Relaxed structures from a DFT study of O at the (11-21)[1-100] symmetric tilt grain boundary in hcp Ru

They can include metastable forms and reference structures, such as a clean host or a free molecule. Learned potentials proposed many of the starting structures, and made any amorphous part.

A periodic cell (ORu160), relaxed in r2SCAN with the first 28 atoms held:
161
Lattice="9.3673 0 0 -4.6836 8.9433 0 0 0 25.8807" pbc="T T T"
Ru 2.342 2.517 0
Ru 7.025 2.517 0
Ru 0 6.989 0
Ru 4.684 6.989 0
Ru 1.033 0.376 0.723
Ru 5.717 0.376 0.723
Ru -1.309 4.848 0.723
Ru 3.375 4.848 0.723
Ru 0.158 2.822 1.337
Ru 4.842 2.822 1.337
Ru -2.184 7.294 1.337
Ru 2.5 7.294 1.337
Ru 3.35 0.806 1.944
Ru 8.034 0.806 1.944
Ru 1.008 5.278 1.944
Ru 5.692 5.278 1.944
Ru 1.333 0.806 23.937
Ru 6.017 0.806 23.937
Ru -1.008 5.278 23.937
Ru 3.675 5.278 23.937
Ru -0.158 2.822 24.543
Ru 4.526 2.822 24.543
Ru -2.5 7.294 24.543
Ru 2.184 7.294 24.543
Ru 3.65 0.376 25.157
Ru 8.334 0.376 25.157
Ru 1.309 4.848 25.157
Ru 5.992 4.848 25.157
Ru 2.495 3.215 2.601
Ru 7.178 3.215 2.601
Ru 0.154 7.686 2.602
Ru 4.837 7.687 2.603
Ru 0.974 1.181 3.24
Ru 5.657 1.181 3.242
Ru -1.368 5.654 3.243
Ru 3.314 5.653 3.244
Ru 0.188 3.628 3.877
Ru 4.87 3.628 3.879
Ru -2.156 8.1 3.878
Ru 2.527 8.101 3.878
Ru 3.31 1.59 4.528
Ru 7.995 1.59 4.528
Ru 0.968 6.063 4.53
Ru 5.654 6.063 4.528
Ru 2.526 4.027 5.176
Ru 7.21 4.027 5.174
Ru 0.186 8.498 5.177
Ru 4.87 8.495 5.168
Ru 0.97 1.99 5.816
Ru 5.655 1.986 5.817
Ru -1.372 6.465 5.818
Ru 3.313 6.463 5.816
Ru 4.868 4.423 6.45
Ru 0.182 4.427 6.453
Ru -2.159 8.896 6.459
Ru 2.524 8.891 6.457
Ru 3.315 2.388 7.094
Ru 7.996 2.384 7.084
Ru 0.969 6.857 7.098
Ru 5.654 6.859 7.102
Ru 0.192 0.345 7.739
Ru 4.866 0.34 7.74
Ru -2.155 4.82 7.73
Ru 2.531 4.83 7.731
Ru 0.978 2.795 8.362
Ru 5.655 2.776 8.376
Ru 3.316 7.249 8.388
Ru -1.369 7.251 8.387
Ru 2.534 0.738 9.028
Ru 7.212 0.732 9.041
Ru 0.189 5.212 9.037
Ru 4.876 5.206 9.023
Ru -1.385 3.192 9.658
Ru 3.33 3.179 9.669
Ru -3.722 7.638 9.684
Ru 0.971 7.651 9.699
Ru 0.104 1.205 10.181
Ru 4.854 1.14 10.305
Ru -2.176 5.63 10.288
Ru 2.518 5.618 10.312
Ru 1.015 3.598 10.985
Ru 5.705 3.557 10.956
Ru -1.331 8.028 10.982
Ru 3.348 8.004 10.985
Ru 7.198 1.515 11.609
Ru 2.649 1.606 11.583
Ru 4.841 5.89 11.579
Ru 0.164 5.992 11.633
O 0.888 0.899 11.923
Ru -1.345 3.973 12.155
Ru 3.357 4.002 12.238
Ru 0.992 8.484 12.22
Ru -3.697 7.991 12.413
Ru -2.132 6.236 12.915
Ru 2.367 6.415 12.924
Ru 4.711 1.925 12.969
Ru -0.145 2.051 13.135
Ru 5.958 4.13 13.65
Ru -1.108 8.596 13.644
Ru 1.284 4.169 13.672
Ru 3.561 8.628 13.655
Ru 2.194 1.749 14.31
Ru 6.89 1.741 14.316
Ru 4.53 6.229 14.296
Ru -0.12 6.219 14.352
Ru 3.682 3.747 14.899
Ru -1.022 3.755 14.94
Ru 1.338 8.233 14.916
Ru -3.35 8.249 14.974
Ru -0.162 1.324 15.592
Ru 4.496 1.302 15.567
Ru -2.51 5.784 15.562
Ru 2.215 5.785 15.555
Ru 6.037 3.345 16.203
Ru 1.361 3.361 16.211
Ru -1.001 7.816 16.221
Ru 3.691 7.823 16.223
Ru 4.497 5.364 16.835
Ru 2.152 0.906 16.862
Ru 6.825 0.887 16.854
Ru -0.193 5.37 16.859
Ru -0.971 2.915 17.501
Ru 3.716 2.912 17.497
Ru -3.315 7.385 17.499
Ru 1.373 7.383 17.495
Ru -2.532 4.936 18.143
Ru 2.154 4.936 18.149
Ru -0.195 0.462 18.163
Ru 4.494 0.463 18.15
Ru 1.365 2.492 18.795
Ru 6.051 2.49 18.791
Ru -0.976 6.964 18.794
Ru 3.71 6.958 18.789
Ru 2.154 0.046 19.431
Ru 6.839 0.044 19.429
Ru -0.187 4.517 19.431
Ru 4.499 4.516 19.43
Ru -0.977 2.076 20.065
Ru 3.708 2.077 20.06
Ru -3.317 6.545 20.065
Ru 1.367 6.547 20.061
Ru 2.153 4.101 20.703
Ru 6.838 4.101 20.702
Ru -0.189 8.573 20.704
Ru 4.495 8.57 20.707
Ru 1.372 1.653 21.353
Ru 6.056 1.654 21.351
Ru -0.969 6.125 21.353
Ru 3.714 6.124 21.352
Ru -0.192 3.678 22.003
Ru 4.492 3.677 22.001
Ru -2.533 8.148 22.005
Ru 2.15 8.147 22.003
Ru 3.71 1.219 22.64
Ru 8.393 1.219 22.642
Ru 1.368 5.691 22.64
Ru 6.052 5.691 22.639
Ru 2.183 3.239 23.281
Ru 6.865 3.238 23.281
Ru -0.16 7.71 23.281
Ru 4.523 7.71 23.279

A periodic cell (ORu160), relaxed in r2SCAN with the first 28 atoms held:
161
Lattice="9.3673 0 0 -4.6836 8.9433 0 0 0 25.8807" pbc="T T T"
Ru 2.342 2.517 0
Ru 7.025 2.517 0
Ru 0 6.989 0
Ru 4.684 6.989 0
Ru 1.033 0.376 0.723
Ru 5.717 0.376 0.723
Ru -1.309 4.848 0.723
Ru 3.375 4.848 0.723
Ru 0.158 2.822 1.337
Ru 4.842 2.822 1.337
Ru -2.184 7.294 1.337
Ru 2.5 7.294 1.337
Ru 3.35 0.806 1.944
Ru 8.034 0.806 1.944
Ru 1.008 5.278 1.944
Ru 5.692 5.278 1.944
Ru 1.333 0.806 23.937
Ru 6.017 0.806 23.937
Ru -1.008 5.278 23.937
Ru 3.675 5.278 23.937
Ru -0.158 2.822 24.543
Ru 4.526 2.822 24.543
Ru -2.5 7.294 24.543
Ru 2.184 7.294 24.543
Ru 3.65 0.376 25.157
Ru 8.334 0.376 25.157
Ru 1.309 4.848 25.157
Ru 5.992 4.848 25.157
Ru 2.497 3.236 2.599
Ru 7.18 3.236 2.599
Ru 0.154 7.706 2.601
Ru 4.838 7.706 2.6
Ru 0.971 1.214 3.241
Ru 5.654 1.213 3.241
Ru -1.373 5.682 3.238
Ru 3.311 5.684 3.241
Ru 0.184 3.669 3.876
Ru 4.871 3.672 3.88
Ru -2.155 8.143 3.876
Ru 2.526 8.138 3.877
Ru 3.304 1.647 4.526
Ru 7.988 1.641 4.516
Ru 0.962 6.112 4.529
Ru 5.646 6.116 4.531
Ru 2.524 4.091 5.181
Ru 7.209 4.092 5.18
Ru 0.181 8.56 5.173
Ru 4.864 8.566 5.173
Ru 0.965 2.071 5.814
Ru 5.651 2.066 5.82
Ru -1.376 6.537 5.822
Ru 3.311 6.529 5.822
Ru 2.511 0.04 6.444
Ru 7.203 0.032 6.449
Ru 0.176 4.504 6.46
Ru 4.86 4.504 6.459
Ru 3.312 2.473 7.088
Ru 7.978 2.476 7.089
Ru 0.964 6.942 7.088
Ru 5.643 6.947 7.087
Ru 0.174 0.438 7.721
Ru 4.87 0.445 7.73
Ru -2.163 4.94 7.741
Ru 2.52 4.915 7.742
Ru -1.362 7.401 8.338
Ru 0.956 2.888 8.395
Ru 5.641 2.889 8.379
Ru 3.303 7.346 8.389
Ru 7.203 0.832 9.026
Ru 2.522 0.875 9.038
Ru 0.175 5.354 9.026
Ru 4.871 5.337 9.055
Ru -1.308 3.174 9.58
Ru 3.307 3.318 9.678
Ru -3.77 7.843 9.656
Ru 0.976 7.791 9.658
Ru 4.814 1.25 10.294
Ru 0.155 1.265 10.332
Ru 2.481 5.759 10.339
Ru -2.19 6.055 10.264
Ru 5.487 3.541 11.04
Ru 0.975 3.74 10.974
O -2.105 4.277 10.951
Ru 3.337 8.186 10.992
Ru -1.321 8.253 11.039
Ru 2.471 1.716 11.597
Ru 7.223 1.66 11.63
Ru 0.17 6.228 11.571
Ru 4.82 6.195 11.57
Ru -3.643 8.613 12.222
Ru 1.045 8.622 12.23
Ru 3.398 4.153 12.274
Ru -0.996 4.222 12.571
Ru -0.001 1.909 12.996
Ru 4.593 1.934 13.006
Ru -2.451 6.443 13.019
Ru 2.295 6.426 12.979
Ru 6.016 4.009 13.642
Ru 1.328 4.021 13.693
Ru -0.999 8.498 13.692
Ru 3.68 8.512 13.688
Ru 2.219 1.586 14.286
Ru 6.869 1.577 14.275
Ru -0.163 6.025 14.282
Ru 4.544 6.043 14.261
Ru 3.719 3.609 14.944
Ru -3.35 8.075 14.906
Ru 1.334 8.081 14.902
Ru -1.003 3.601 14.976
Ru -0.162 1.183 15.589
Ru 4.533 1.181 15.575
Ru -2.512 5.667 15.57
Ru 2.173 5.659 15.561
Ru 1.384 3.205 16.213
Ru 6.054 3.213 16.204
Ru -0.961 7.685 16.207
Ru 3.719 7.68 16.198
Ru 6.847 0.769 16.845
Ru 2.16 0.771 16.852
Ru -0.181 5.24 16.861
Ru 4.501 5.242 16.852
Ru -0.958 2.796 17.533
Ru 3.722 2.804 17.503
Ru -3.304 7.274 17.494
Ru 1.38 7.276 17.494
Ru -0.178 0.357 18.147
Ru -2.521 4.837 18.149
Ru 2.161 4.839 18.145
Ru 4.505 0.363 18.15
Ru 1.375 2.4 18.791
Ru 6.059 2.4 18.786
Ru -0.967 6.873 18.791
Ru 3.717 6.872 18.788
Ru -0.178 4.439 19.43
Ru 4.506 4.437 19.423
Ru -2.52 8.908 19.424
Ru 2.163 8.909 19.423
Ru -0.967 2.002 20.066
Ru 3.717 2.005 20.064
Ru -3.309 6.476 20.06
Ru 1.376 6.477 20.059
Ru 2.161 4.039 20.704
Ru 6.843 4.038 20.705
Ru -0.181 8.51 20.704
Ru 4.503 8.508 20.705
Ru 1.378 1.6 21.353
Ru 6.06 1.6 21.354
Ru -0.966 6.074 21.352
Ru 3.719 6.072 21.351
Ru -0.185 3.635 22.005
Ru 4.498 3.635 22.003
Ru -2.528 8.108 22.003
Ru 2.157 8.107 22.002
Ru 3.712 1.187 22.639
Ru 8.395 1.187 22.638
Ru 1.37 5.659 22.638
Ru 6.053 5.659 22.638
Ru 2.188 3.218 23.279
Ru 6.872 3.218 23.279
Ru -0.154 7.689 23.279
Ru 4.529 7.689 23.278

A periodic cell (ORu160), relaxed in r2SCAN with the first 28 atoms held:
161
Lattice="9.3673 0 0 -4.6836 8.9433 0 0 0 25.8807" pbc="T T T"
Ru 2.342 2.517 0
Ru 7.025 2.517 0
Ru 0 6.989 0
Ru 4.684 6.989 0
Ru 1.033 0.376 0.723
Ru 5.717 0.376 0.723
Ru -1.309 4.848 0.723
Ru 3.375 4.848 0.723
Ru 0.158 2.822 1.337
Ru 4.842 2.822 1.337
Ru -2.184 7.294 1.337
Ru 2.5 7.294 1.337
Ru 3.35 0.806 1.944
Ru 8.034 0.806 1.944
Ru 1.008 5.278 1.944
Ru 5.692 5.278 1.944
Ru 1.333 0.806 23.937
Ru 6.017 0.806 23.937
Ru -1.008 5.278 23.937
Ru 3.675 5.278 23.937
Ru -0.158 2.822 24.543
Ru 4.526 2.822 24.543
Ru -2.5 7.294 24.543
Ru 2.184 7.294 24.543
Ru 3.65 0.376 25.157
Ru 8.334 0.376 25.157
Ru 1.309 4.848 25.157
Ru 5.992 4.848 25.157
Ru 2.494 3.218 2.6
Ru 7.177 3.218 2.599
Ru 0.153 7.69 2.6
Ru 4.836 7.689 2.6
Ru 0.972 1.186 3.238
Ru 5.655 1.185 3.239
Ru -1.37 5.658 3.238
Ru 3.313 5.657 3.24
Ru 0.185 3.635 3.873
Ru 4.869 3.635 3.874
Ru -2.156 8.107 3.874
Ru 2.527 8.106 3.874
Ru 3.307 1.6 4.525
Ru 7.991 1.598 4.521
Ru 0.966 6.071 4.526
Ru 5.65 6.071 4.525
Ru 2.523 4.036 5.174
Ru 7.207 4.037 5.169
Ru 0.182 8.508 5.175
Ru 4.867 8.508 5.171
Ru 0.967 2.002 5.812
Ru 5.651 2.002 5.814
Ru -1.374 6.476 5.815
Ru 3.31 6.473 5.815
Ru 0.18 4.437 6.452
Ru 4.862 4.436 6.45
Ru -2.163 8.91 6.452
Ru 2.521 8.907 6.45
Ru 3.307 2.395 7.088
Ru 7.992 2.396 7.071
Ru 0.971 6.87 7.089
Ru 5.653 6.87 7.086
Ru 0.181 0.362 7.723
Ru 4.869 0.367 7.731
Ru -2.161 4.837 7.72
Ru 2.523 4.833 7.729
Ru 0.962 2.799 8.377
Ru 5.645 2.798 8.371
Ru -1.369 7.279 8.368
Ru 3.309 7.272 8.376
Ru 2.524 0.759 9.03
Ru 7.21 0.757 9.019
Ru 0.187 5.248 9.021
Ru 4.865 5.237 9.021
Ru -1.382 3.196 9.63
Ru 3.303 3.205 9.669
Ru -3.72 7.682 9.662
Ru 0.974 7.668 9.686
Ru 0.171 1.173 10.299
Ru 4.838 1.178 10.309
Ru -2.185 5.675 10.273
Ru 2.517 5.656 10.31
Ru 1.023 3.61 10.927
Ru 5.674 3.591 10.944
Ru -1.317 8.07 10.973
Ru 3.354 8.072 10.959
Ru 7.141 1.544 11.585
Ru 2.5 1.567 11.613
Ru 0.165 6.029 11.621
Ru 4.854 6.055 11.597
Ru -1.427 4.018 11.998
Ru 3.386 4.043 12.191
Ru -3.62 8.437 12.191
Ru 1.001 8.492 12.209
Ru 0.054 1.76 12.806
Ru 4.745 1.935 12.895
Ru -2.243 6.357 12.895
Ru 2.439 6.439 12.873
O -0.297 3.538 13.489
Ru -1.067 8.593 13.641
Ru 5.984 4.124 13.654
Ru 1.461 4.232 13.69
Ru 3.639 8.573 13.654
Ru 2.181 1.697 14.308
Ru 6.86 1.681 14.316
Ru 4.535 6.167 14.308
Ru -0.154 6.207 14.353
Ru 3.718 3.691 14.922
Ru -3.355 8.197 14.879
Ru 1.349 8.19 14.894
Ru -1.107 3.783 15.164
Ru -0.156 1.273 15.565
Ru 4.533 1.282 15.551
Ru -2.518 5.807 15.581
Ru 2.219 5.769 15.575
Ru 1.374 3.327 16.22
Ru 6.024 3.318 16.212
Ru -0.978 7.804 16.219
Ru 3.712 7.796 16.206
Ru 2.146 0.863 16.835
Ru 6.841 0.866 16.844
Ru 4.495 5.34 16.855
Ru -0.176 5.374 16.902
Ru -0.948 2.889 17.537
Ru 3.707 2.882 17.499
Ru -3.312 7.368 17.5
Ru 1.384 7.386 17.503
Ru -0.189 0.447 18.145
Ru 4.496 0.451 18.15
Ru -2.528 4.923 18.159
Ru 2.16 4.928 18.151
Ru 1.369 2.476 18.792
Ru 6.052 2.472 18.798
Ru 3.716 6.948 18.793
Ru -0.973 6.956 18.806
Ru 2.159 0.038 19.43
Ru 6.846 0.036 19.434
Ru -0.18 4.507 19.447
Ru 4.503 4.499 19.429
Ru -0.97 2.059 20.08
Ru 3.713 2.067 20.067
Ru -3.314 6.538 20.062
Ru 1.372 6.539 20.063
Ru 2.156 4.091 20.707
Ru 6.841 4.092 20.706
Ru -0.185 8.566 20.707
Ru 4.499 8.561 20.707
Ru 1.373 1.646 21.355
Ru 6.057 1.647 21.356
Ru -0.967 6.119 21.357
Ru 3.717 6.115 21.351
Ru -0.189 3.671 22.01
Ru 4.494 3.671 22.005
Ru -2.532 8.143 22.003
Ru 2.153 8.142 22.004
Ru 3.712 1.215 22.642
Ru 8.395 1.214 22.642
Ru 1.37 5.686 22.642
Ru 6.054 5.686 22.641
Ru 2.184 3.236 23.282
Ru 6.868 3.235 23.284
Ru -0.158 7.708 23.282
Ru 4.526 7.706 23.281

A periodic cell (ORu160), relaxed in r2SCAN with the first 28 atoms held:
161
Lattice="9.3673 0 0 -4.6836 8.9433 0 0 0 25.8807" pbc="T T T"
Ru 2.342 2.517 0
Ru 7.025 2.517 0
Ru 0 6.989 0
Ru 4.684 6.989 0
Ru 1.033 0.376 0.723
Ru 5.717 0.376 0.723
Ru -1.309 4.848 0.723
Ru 3.375 4.848 0.723
Ru 0.158 2.822 1.337
Ru 4.842 2.822 1.337
Ru -2.184 7.294 1.337
Ru 2.5 7.294 1.337
Ru 3.35 0.806 1.944
Ru 8.034 0.806 1.944
Ru 1.008 5.278 1.944
Ru 5.692 5.278 1.944
Ru 1.333 0.806 23.937
Ru 6.017 0.806 23.937
Ru -1.008 5.278 23.937
Ru 3.675 5.278 23.937
Ru -0.158 2.822 24.543
Ru 4.526 2.822 24.543
Ru -2.5 7.294 24.543
Ru 2.184 7.294 24.543
Ru 3.65 0.376 25.157
Ru 8.334 0.376 25.157
Ru 1.309 4.848 25.157
Ru 5.992 4.848 25.157
Ru 2.493 3.214 2.603
Ru 7.177 3.213 2.603
Ru 0.151 7.686 2.602
Ru 4.835 7.685 2.602
Ru 0.97 1.178 3.243
Ru 5.654 1.179 3.243
Ru -1.371 5.651 3.243
Ru 3.312 5.65 3.242
Ru 0.183 3.625 3.877
Ru 4.867 3.626 3.876
Ru -2.159 8.097 3.876
Ru 2.526 8.097 3.877
Ru 3.307 1.588 4.529
Ru 7.99 1.587 4.53
Ru 0.964 6.059 4.528
Ru 5.647 6.058 4.528
Ru 2.521 4.02 5.177
Ru 7.205 4.021 5.176
Ru 0.178 8.493 5.176
Ru 4.864 8.494 5.178
Ru 0.964 1.986 5.822
Ru 5.648 1.985 5.817
Ru -1.378 6.455 5.816
Ru 3.307 6.458 5.818
Ru 0.176 4.417 6.457
Ru 4.86 4.419 6.458
Ru -2.165 8.891 6.455
Ru 2.517 8.891 6.456
Ru 3.306 2.377 7.093
Ru 7.991 2.375 7.096
Ru 0.964 6.846 7.087
Ru 5.647 6.851 7.094
Ru 0.177 0.34 7.74
Ru 4.863 0.342 7.735
Ru -2.165 4.806 7.735
Ru 2.518 4.813 7.731
Ru 0.962 2.773 8.386
Ru 5.645 2.777 8.385
Ru -1.383 7.245 8.367
Ru 3.298 7.249 8.376
Ru 2.521 0.74 9.029
Ru 7.203 0.734 9.03
Ru 0.177 5.21 9.027
Ru 4.861 5.211 9.029
Ru -1.379 3.168 9.684
Ru 3.304 3.178 9.674
Ru -3.722 7.645 9.678
Ru 0.95 7.65 9.675
Ru 0.17 1.149 10.328
Ru 4.848 1.166 10.31
Ru -2.177 5.618 10.297
Ru 2.489 5.614 10.306
Ru 5.698 3.581 10.943
Ru -1.364 8.043 10.928
Ru 1.009 3.57 10.974
Ru 3.311 8.045 10.954
Ru 2.492 1.518 11.61
Ru 7.18 1.527 11.615
Ru 0.14 5.991 11.597
Ru 4.814 6.002 11.605
Ru -1.339 3.983 12.2
Ru 3.314 3.993 12.187
Ru 1.029 8.338 12.185
Ru -3.7 8.446 12.205
Ru 4.811 2.072 12.825
Ru 0.073 1.922 12.895
Ru -2.314 6.348 12.851
Ru 2.439 6.359 12.881
Ru -1.409 8.578 13.478
Ru 1.259 4.156 13.644
Ru 3.557 8.64 13.594
Ru 5.966 4.182 13.656
O 5.048 0.368 13.808
Ru 2.138 1.765 14.339
Ru 6.954 1.834 14.328
Ru -0.168 6.244 14.28
Ru 4.519 6.216 14.3
Ru 3.678 3.743 14.887
Ru -0.995 3.788 14.903
Ru -3.366 8.238 14.944
Ru 1.464 8.138 15.022
Ru -0.154 1.321 15.555
Ru 4.524 1.358 15.631
Ru -2.49 5.794 15.56
Ru 2.194 5.758 15.569
Ru 1.358 3.364 16.225
Ru 6.043 3.379 16.225
Ru -1.001 7.817 16.208
Ru 3.693 7.822 16.216
Ru 2.165 0.902 16.85
Ru -0.185 5.377 16.835
Ru 4.494 5.372 16.838
Ru 6.858 0.916 16.87
Ru -0.958 2.925 17.493
Ru 3.715 2.931 17.502
Ru -3.3 7.393 17.494
Ru 1.38 7.388 17.492
Ru -0.181 0.473 18.145
Ru 4.497 0.481 18.128
Ru -2.523 4.945 18.145
Ru 2.156 4.946 18.15
Ru 1.374 2.498 18.794
Ru 6.059 2.5 18.798
Ru -0.96 6.977 18.783
Ru 3.72 6.969 18.788
Ru 6.843 0.048 19.43
Ru 2.163 0.051 19.431
Ru -0.181 4.528 19.429
Ru 4.505 4.525 19.428
Ru -0.97 2.082 20.058
Ru 3.715 2.081 20.058
Ru -3.309 6.555 20.062
Ru 1.372 6.551 20.073
Ru 2.16 4.105 20.705
Ru 6.844 4.107 20.703
Ru -0.182 8.576 20.708
Ru 4.501 8.578 20.7
Ru -0.966 6.131 21.349
Ru 1.377 1.657 21.351
Ru 6.06 1.657 21.351
Ru 3.719 6.13 21.35
Ru -0.189 3.68 22
Ru 4.495 3.681 22.001
Ru -2.53 8.151 22.001
Ru 2.154 8.153 22.003
Ru 3.713 1.222 22.64
Ru 8.397 1.221 22.639
Ru 1.372 5.694 22.639
Ru 6.055 5.694 22.638
Ru 2.184 3.239 23.281
Ru 6.868 3.24 23.281
Ru -0.158 7.713 23.28
Ru 4.526 7.712 23.28

A periodic cell (ORu160), relaxed in r2SCAN with the first 28 atoms held:
161
Lattice="9.3673 0 0 -4.6836 8.9433 0 0 0 25.8807" pbc="T T T"
Ru 2.342 2.517 0
Ru 7.025 2.517 0
Ru 0 6.989 0
Ru 4.684 6.989 0
Ru 1.033 0.376 0.723
Ru 5.717 0.376 0.723
Ru -1.309 4.848 0.723
Ru 3.375 4.848 0.723
Ru 0.158 2.822 1.337
Ru 4.842 2.822 1.337
Ru -2.184 7.294 1.337
Ru 2.5 7.294 1.337
Ru 3.35 0.806 1.944
Ru 8.034 0.806 1.944
Ru 1.008 5.278 1.944
Ru 5.692 5.278 1.944
Ru 1.333 0.806 23.937
Ru 6.017 0.806 23.937
Ru -1.008 5.278 23.937
Ru 3.675 5.278 23.937
Ru -0.158 2.822 24.543
Ru 4.526 2.822 24.543
Ru -2.5 7.294 24.543
Ru 2.184 7.294 24.543
Ru 3.65 0.376 25.157
Ru 8.334 0.376 25.157
Ru 1.309 4.848 25.157
Ru 5.992 4.848 25.157
Ru 2.501 3.243 2.6
Ru 7.186 3.243 2.6
Ru 0.161 7.714 2.601
Ru 4.844 7.715 2.599
Ru 0.976 1.224 3.239
Ru 5.659 1.224 3.243
Ru -1.368 5.695 3.243
Ru 3.316 5.696 3.241
Ru 0.194 3.684 3.878
Ru 4.877 3.683 3.875
Ru -2.146 8.156 3.88
Ru 2.536 8.157 3.878
Ru 3.317 1.661 4.526
Ru 7.997 1.662 4.53
Ru 0.976 6.133 4.529
Ru 5.658 6.132 4.524
Ru -2.151 4.11 5.181
Ru 2.535 4.111 5.176
Ru -4.49 8.581 5.163
Ru 0.196 8.581 5.178
Ru 0.98 2.084 5.812
Ru 5.664 2.086 5.817
Ru -1.362 6.56 5.822
Ru 3.32 6.562 5.816
Ru 2.543 0.061 6.448
Ru 0.185 4.533 6.446
Ru 4.876 4.535 6.446
Ru 7.225 0.064 6.469
Ru 3.321 2.503 7.091
Ru 8.006 2.514 7.097
Ru 0.981 6.973 7.092
Ru 5.676 6.981 7.07
Ru 0.21 0.477 7.729
Ru 4.891 0.482 7.741
Ru 2.536 4.955 7.733
Ru -2.141 4.942 7.754
Ru 0.983 2.943 8.365
Ru 5.653 2.929 8.388
Ru -1.353 7.39 8.401
Ru 3.313 7.399 8.397
Ru 2.549 0.905 9.029
Ru 7.203 0.916 9.001
Ru 0.197 5.37 9.046
Ru 4.858 5.423 8.961
Ru -1.363 3.363 9.704
Ru 3.341 3.381 9.659
Ru -3.651 7.804 9.656
Ru 1.015 7.849 9.666
Ru 0.264 1.3 10.163
Ru 4.848 1.319 10.329
Ru 2.484 5.777 10.327
Ru -2.161 5.792 10.351
Ru 5.579 3.924 10.863
Ru 0.995 3.739 10.97
Ru -1.329 8.236 10.966
Ru 3.36 8.156 10.964
Ru 0.192 6.261 11.546
O 8.354 1.075 11.597
Ru 2.522 1.76 11.561
Ru 4.822 6.246 11.591
Ru 6.767 2.114 11.835
Ru 3.465 4.163 12.293
Ru -3.487 8.621 12.311
Ru 1.101 8.674 12.283
Ru -1.084 4.252 12.38
Ru -2.464 6.382 13.034
Ru 2.251 6.4 12.987
Ru -0.118 1.896 13.113
Ru 4.508 1.876 13.059
Ru 6.007 3.905 13.595
Ru 1.3 3.978 13.648
Ru -1.049 8.446 13.674
Ru 3.682 8.403 13.717
Ru 2.129 1.516 14.284
Ru 6.836 1.507 14.332
Ru -0.171 5.982 14.259
Ru 4.532 5.963 14.25
Ru -1.012 3.565 14.934
Ru 3.673 3.56 14.927
Ru -3.367 8.019 14.927
Ru 1.319 8.032 14.922
Ru 2.151 5.603 15.547
Ru -0.201 1.136 15.598
Ru 4.487 1.121 15.583
Ru -2.537 5.611 15.561
Ru 1.358 3.169 16.206
Ru 6.034 3.167 16.206
Ru -0.986 7.635 16.206
Ru 3.695 7.629 16.201
Ru -0.202 5.198 16.847
Ru 4.48 5.196 16.848
Ru 2.135 0.726 16.854
Ru 6.817 0.72 16.877
Ru -0.986 2.765 17.518
Ru 3.699 2.764 17.503
Ru -3.326 7.232 17.504
Ru 1.36 7.23 17.498
Ru 2.146 4.803 18.143
Ru 6.828 4.8 18.145
Ru 4.484 0.328 18.151
Ru 9.169 0.322 18.152
Ru 1.357 2.37 18.786
Ru 6.04 2.371 18.786
Ru -0.984 6.84 18.787
Ru 3.7 6.837 18.789
Ru -0.193 4.409 19.422
Ru 4.489 4.41 19.421
Ru -2.536 8.881 19.425
Ru 2.147 8.879 19.428
Ru -0.98 1.978 20.064
Ru 3.702 1.979 20.063
Ru -3.322 6.449 20.061
Ru 1.361 6.449 20.06
Ru 2.148 4.016 20.702
Ru 6.832 4.017 20.703
Ru -0.194 8.486 20.706
Ru 4.49 8.486 20.708
Ru 1.367 1.582 21.354
Ru 6.05 1.583 21.356
Ru -0.974 6.054 21.353
Ru 3.709 6.052 21.354
Ru -0.192 3.621 22.003
Ru 4.492 3.619 22.002
Ru -2.534 8.092 22.004
Ru 2.15 8.092 22.003
Ru 3.705 1.176 22.639
Ru 8.388 1.177 22.639
Ru 1.364 5.647 22.638
Ru 6.047 5.647 22.638
Ru 2.185 3.211 23.277
Ru 6.869 3.212 23.277
Ru -0.157 7.682 23.278
Ru 4.527 7.683 23.277
